Relaxed point defects in Pt3Si2 (Cmcm)

Each is one defect in a periodic cell, named by the atoms that it adds and removes. Nearby atoms may have rearranged, and its site needn't be the most stable one. Unless it was free, the lattice is the bulk crystal's, which may come from another functional.

One interstitial Cl atom (ClPt48Si32), relaxed in r2SCAN with the lattice free:
81
Lattice="6.7566 0.0207 -7.4677 -0.0034 0.0493 -14.9384 13.5079 12.157 -7.5059" pbc="T T T"
Pt 18.737 11.725 -28.047
Pt 13.025 6.626 -24.316
Si 16.842 9.371 -24.332
Pt 15.087 10.25 -22.874
Pt 10.166 4.173 -22.813
Si 11.75 6.139 -22.395
Si 16.858 12.133 -22.272
Pt 8.445 1.997 -21.973
Pt 13.29 8.175 -21.934
Si 15.153 9.193 -20.627
Pt 15.006 11.729 -20.59
Pt 18.728 11.685 -20.622
Si 10.125 3.155 -20.521
Pt 10.35 5.676 -20.483
Si 11.731 9.211 -20.523
Pt 5.11 1.999 -19.098
Pt 8.432 1.981 -19.144
Si 8.386 6.073 -19.149
Pt 9.965 8.119 -19.079
Pt 13.588 8.051 -19.135
Si 16.875 12.139 -18.92
Si 6.732 0.075 -18.516
Si 11.814 5.782 -18.496
Pt 6.903 4.232 -18.282
Pt 11.877 10.221 -18.313
Pt 15.228 10.232 -18.309
Pt 9.984 4.191 -18.214
Si 4.98 2.945 -16.881
Pt 11.696 7.5 -16.892
Si 13.695 9.007 -16.855
Pt 4.815 0.473 -16.826
Si 8.418 2.985 -16.764
Cl 8.627 6.758 -16.152
Pt 11.962 10.228 -15.481
Pt 10.256 3.984 -15.379
Pt 6.568 4.067 -15.402
Pt 15.259 10.256 -15.421
Si 6.744 0.058 -15.148
Si 11.791 5.937 -15.146
Si 16.859 12.177 -14.814
Si 8.426 5.347 -14.552
Pt 5.007 1.911 -14.504
Pt 8.403 1.94 -14.51
Pt 13.64 8.083 -14.539
Pt 10.215 8.222 -14.512
Pt 10.355 5.628 -13.193
Si 11.891 9.173 -13.156
Si 6.694 3.067 -13.07
Pt 6.542 5.625 -13.094
Si 15.17 9.237 -13.072
Pt 15.031 11.675 -13.089
Pt 5.034 1.948 -11.655
Pt 8.44 1.921 -11.674
Pt 10.074 7.986 -11.719
Pt 13.548 7.987 -11.691
Si 8.474 6.079 -11.516
Si 16.894 12.115 -11.428
Si 11.755 5.873 -11.214
Si 6.719 0.057 -11.042
Pt 11.795 10.166 -10.876
Pt 6.882 4.129 -10.802
Pt 10.012 4.123 -10.841
Pt 15.035 10.213 -10.752
Pt 4.849 0.45 -9.381
Pt 1.814 0.476 -9.37
Si 5.062 2.935 -9.448
Pt 10.2 6.545 -9.364
Si 10.125 9.013 -9.417
Si 13.336 9.045 -9.369
Si 8.475 2.92 -9.313
Pt 7.467 6.497 -9.333
Pt 6.704 4.056 -7.978
Pt 11.687 10.231 -7.967
Si 6.744 0.024 -7.657
Si 8.491 5.937 -7.243
Pt 5.131 1.862 -7.04
Pt 10.063 8.02 -7.023
Pt 6.51 5.611 -5.728
Si 3.415 3.02 -5.604
Si 6.748 3.105 -5.618
Pt 1.84 0.44 -1.873
